Relaxed structures: Pnnm InS(010) on Amm2 BaTiO3(010)

5 cells of InS(010) on 4 of BaTiO3(010), with [001] along [100]; the film is strained by +1.3% and +0.4% in the plane and +0.1% along its normal. The learned potential PET-MAD placed the film on the substrate, for up to three pairs of terminations. DFT then relaxed up to 6 Å on each side of the interface, with the rest of the substrate held and the rest of the film rigid, and the same atoms of each slab alone.

The interface (28 Ba, 50 In, 84 O, 50 S and 28 Ti atoms), relaxed in r2SCAN+rVV10:
240
Lattice="3.9716 0 0 0 22.733 0 0 0 60.48" pbc="T T F"
O 1.984 1.417 7.048
O 1.984 7.101 7.048
O 1.984 12.784 7.048
O 1.984 18.467 7.048
Ba 0.003 0.006 8.107
Ba 0.003 5.689 8.107
Ba 0.003 11.373 8.107
Ba 0.003 17.056 8.107
O 3.967 3.015 8.205
O 3.967 8.698 8.205
O 3.967 14.382 8.205
O 3.967 20.065 8.205
Ti 1.995 2.628 8.29
Ti 1.995 8.311 8.29
Ti 1.995 13.994 8.29
Ti 1.995 19.678 8.29
O 1.982 4.432 9.591
O 1.982 10.115 9.591
O 1.982 15.799 9.591
O 1.982 21.482 9.591
O 1.986 1.513 9.71
O 1.986 7.196 9.71
O 1.986 12.879 9.71
O 1.986 18.563 9.71
O 3.968 0.065 11.04
Ti 1.992 5.599 11.037
O 3.968 5.748 11.04
Ti 1.992 11.283 11.037
O 3.968 11.431 11.04
Ti 1.992 16.966 11.037
O 3.968 17.115 11.04
Ti 1.992 22.649 11.037
Ba 0.003 2.854 11.09
Ba 0.003 8.537 11.09
Ba 0.003 14.221 11.09
Ba 0.003 19.904 11.09
O 1.986 1.513 12.5
O 1.986 4.354 12.454
O 1.986 7.196 12.5
O 1.986 10.038 12.454
O 1.986 12.879 12.5
O 1.986 15.721 12.454
O 1.986 18.563 12.5
O 1.986 21.404 12.454
Ba 0 0.007 13.894
Ti 1.986 2.783 13.894
O 0 2.919 13.894
Ba 0 5.691 13.894
Ti 1.986 8.466 13.894
O 0 8.603 13.894
Ba 0 11.374 13.894
Ti 1.986 14.149 13.894
O 0 14.286 13.894
Ba 0 17.057 13.894
Ti 1.986 19.833 13.894
O 0 19.969 13.894
O 1.986 1.513 15.288
O 1.986 4.354 15.335
O 1.986 7.196 15.288
O 1.986 10.038 15.335
O 1.986 12.879 15.288
O 1.986 15.721 15.335
O 1.986 18.563 15.288
O 1.986 21.404 15.335
O 0 0.078 16.728
Ba 0 2.849 16.728
Ti 1.986 5.625 16.728
O 0 5.761 16.728
Ba 0 8.532 16.728
Ti 1.986 11.308 16.728
O 0 11.444 16.728
Ba 0 14.216 16.728
Ti 1.986 16.991 16.728
O 0 17.128 16.728
Ba 0 19.899 16.728
Ti 1.986 22.674 16.728
O 1.986 4.354 18.122
O 1.986 10.038 18.122
O 1.986 15.721 18.122
O 1.986 21.404 18.122
O 1.986 1.513 18.169
O 1.986 7.196 18.169
O 1.986 12.879 18.169
O 1.986 18.563 18.169
Ba 0 0.007 19.562
Ti 1.986 2.783 19.562
O 0 2.919 19.562
Ba 0 5.691 19.562
Ti 1.986 8.466 19.562
O 0 8.603 19.562
Ba 0 11.374 19.562
Ti 1.986 14.149 19.562
O 0 14.286 19.562
Ba 0 17.057 19.562
Ti 1.986 19.833 19.562
O 0 19.969 19.562
O 1.985 1.503 20.944
O 1.996 4.344 21.025
O 1.995 7.191 20.962
O 1.988 10.03 21.027
O 1.992 12.918 20.954
O 1.975 15.75 21.002
O 1.973 18.566 20.965
O 1.987 21.384 21.015
Ba 0.027 14.192 22.344
Ti 2.079 17.046 22.347
O 0.02 0.074 22.366
Ba 3.952 2.88 22.357
Ti 1.926 5.649 22.419
O 0.042 5.752 22.398
O 3.97 11.434 22.409
O 3.918 17.145 22.371
Ba 3.964 19.927 22.372
Ti 1.909 22.686 22.384
Ba 0.008 8.541 22.457
Ti 2.021 11.282 22.469
O 1.99 1.478 23.778
O 1.99 4.38 23.845
O 1.963 15.754 23.773
O 1.954 18.515 23.819
O 1.955 21.49 23.844
O 2.028 7.155 23.861
O 2.016 10.062 23.85
O 1.972 12.795 23.916
O 3.929 14.278 25.014
Ti 2.08 14.422 25.034
Ti 1.923 2.698 25.121
O 0.022 2.932 25.075
Ti 2.016 19.833 25.068
O 3.916 20.095 25.055
Ba 3.933 5.659 25.238
Ba 0.036 11.417 25.2
Ba 3.934 0.079 25.3
O 0.092 8.559 25.286
Ti 1.911 8.269 25.412
Ba 0.016 17.123 25.571
O 1.946 1.599 26.542
O 1.93 6.911 26.598
O 1.923 15.406 26.568
O 1.909 18.989 26.621
S 2.245 9.942 27.413
S 3.728 4.356 28.027
S 3.803 13.135 27.983
S 3.808 22.082 28.246
In 1.83 0.883 28.632
In 1.765 5.796 28.557
In 1.777 14.738 28.581
S 3.826 17.269 28.555
In 0.311 10.759 28.805
In 1.838 18.838 28.77
In 1.592 2.21 31.142
In 1.529 6.78 31.179
In 1.594 15.785 31.18
In 1.59 20.358 31.152
In 1.39 11.344 31.273
S 3.57 3.813 31.533
S 3.508 8.368 31.516
S 3.38 12.939 31.555
S 3.563 17.361 31.623
S 3.568 21.948 31.559
S 1.527 1.518 33.614
S 1.527 6.064 33.614
S 1.527 10.611 33.614
S 1.527 15.157 33.614
S 1.527 19.704 33.614
In 3.514 4.485 33.978
In 3.514 9.032 33.978
In 3.514 13.578 33.978
In 3.514 18.125 33.978
In 3.514 22.672 33.978
In 3.506 3.424 36.547
In 3.506 7.971 36.547
In 3.506 12.518 36.547
In 3.506 17.064 36.547
In 3.506 21.611 36.547
S 1.522 1.846 36.909
S 1.522 6.392 36.909
S 1.522 10.939 36.909
S 1.522 15.486 36.909
S 1.522 20.032 36.909
S 3.507 4.115 38.97
S 3.507 8.662 38.97
S 3.507 13.209 38.97
S 3.507 17.755 38.97
S 3.507 22.302 38.97
In 1.52 1.15 39.329
In 1.52 5.697 39.329
In 1.52 10.243 39.329
In 1.52 14.79 39.329
In 1.52 19.337 39.329
In 1.529 2.212 41.899
In 1.529 6.758 41.899
In 1.529 11.305 41.899
In 1.529 15.851 41.899
In 1.529 20.398 41.899
S 3.513 3.79 42.263
S 3.513 8.336 42.263
S 3.513 12.883 42.263
S 3.513 17.43 42.263
S 3.513 21.976 42.263
S 1.527 1.518 44.32
S 1.527 6.064 44.32
S 1.527 10.611 44.32
S 1.527 15.157 44.32
S 1.527 19.704 44.32
In 3.514 4.485 44.684
In 3.514 9.032 44.684
In 3.514 13.578 44.684
In 3.514 18.125 44.684
In 3.514 22.672 44.684
In 3.506 3.424 47.253
In 3.506 7.971 47.253
In 3.506 12.518 47.253
In 3.506 17.064 47.253
In 3.506 21.611 47.253
S 1.522 1.846 47.614
S 1.522 6.392 47.614
S 1.522 10.939 47.614
S 1.522 15.486 47.614
S 1.522 20.032 47.614
S 3.508 4.108 49.7
S 3.508 8.655 49.7
S 3.508 13.201 49.7
S 3.508 17.748 49.7
S 3.508 22.294 49.7
In 1.522 1.147 50.029
In 1.522 5.694 50.029
In 1.522 10.24 50.029
In 1.522 14.787 50.029
In 1.522 19.333 50.029
In 1.509 2.535 52.431
In 1.509 7.082 52.431
In 1.509 11.628 52.431
In 1.509 16.175 52.431
In 1.509 20.721 52.431
S 3.497 3.549 53.439
S 3.497 8.096 53.439
S 3.497 12.642 53.439
S 3.497 17.189 53.439
S 3.497 21.735 53.439

The strained slab of Pnnm InS(010) alone (50 In and 50 S atoms), relaxed in r2SCAN+rVV10:
100
Lattice="3.9716 0 0 0 22.733 0 0 0 40.32" pbc="T T F"
S 0.176 10.247 7.073
S 2.982 0.497 7.203
S 2.648 13.779 7.342
S 0.406 17.52 7.824
S 0.643 4.131 7.861
In 2.171 11.148 8.121
In 0.987 1.489 8.172
In 0.667 14.916 8.326
In 2.624 4.93 9.188
In 2.398 18.389 9.164
In 1.43 1.874 10.908
In 1.605 11.269 10.905
In 1.729 6.882 10.982
In 1.328 15.383 10.965
In 1.629 20.408 10.96
S 3.706 8.444 11.28
S 3.604 21.973 11.289
S 3.437 3.58 11.368
S 3.581 12.931 11.375
S 3.383 17.179 11.351
S 1.544 1.513 13.4
S 1.544 6.06 13.4
S 1.544 10.606 13.4
S 1.544 15.153 13.4
S 1.544 19.7 13.4
In 3.532 4.481 13.764
In 3.532 9.027 13.764
In 3.532 13.574 13.764
In 3.532 18.12 13.764
In 3.532 22.667 13.764
In 3.523 3.42 16.334
In 3.523 7.966 16.334
In 3.523 12.513 16.334
In 3.523 17.06 16.334
In 3.523 21.606 16.334
S 1.539 1.841 16.695
S 1.539 6.388 16.695
S 1.539 10.934 16.695
S 1.539 15.481 16.695
S 1.539 20.028 16.695
S 3.524 4.111 18.756
S 3.524 8.658 18.756
S 3.524 13.204 18.756
S 3.524 17.751 18.756
S 3.524 22.297 18.756
In 1.537 1.146 19.115
In 1.537 5.692 19.115
In 1.537 10.239 19.115
In 1.537 14.786 19.115
In 1.537 19.332 19.115
In 1.546 2.207 21.685
In 1.546 6.754 21.685
In 1.546 11.3 21.685
In 1.546 15.847 21.685
In 1.546 20.393 21.685
S 3.53 3.785 22.049
S 3.53 8.332 22.049
S 3.53 12.879 22.049
S 3.53 17.425 22.049
S 3.53 21.972 22.049
S 1.544 1.513 24.106
S 1.544 6.06 24.106
S 1.544 10.606 24.106
S 1.544 15.153 24.106
S 1.544 19.7 24.106
In 3.532 4.481 24.47
In 3.532 9.027 24.47
In 3.532 13.574 24.47
In 3.532 18.12 24.47
In 3.532 22.667 24.47
In 3.523 3.42 27.039
In 3.523 7.966 27.039
In 3.523 12.513 27.039
In 3.523 17.06 27.039
In 3.523 21.606 27.039
S 1.539 1.841 27.4
S 1.539 6.388 27.4
S 1.539 10.934 27.4
S 1.539 15.481 27.4
S 1.539 20.028 27.4
S 3.525 4.104 29.486
S 3.525 8.65 29.486
S 3.525 13.197 29.486
S 3.525 17.743 29.486
S 3.525 22.29 29.486
In 1.539 1.142 29.815
In 1.539 5.689 29.815
In 1.539 10.236 29.815
In 1.539 14.782 29.815
In 1.539 19.329 29.815
In 1.526 2.53 32.218
In 1.526 7.077 32.218
In 1.526 11.624 32.218
In 1.526 16.17 32.218
In 1.526 20.717 32.218
S 3.514 3.545 33.225
S 3.514 8.091 33.225
S 3.514 12.638 33.225
S 3.514 17.184 33.225
S 3.514 21.731 33.225
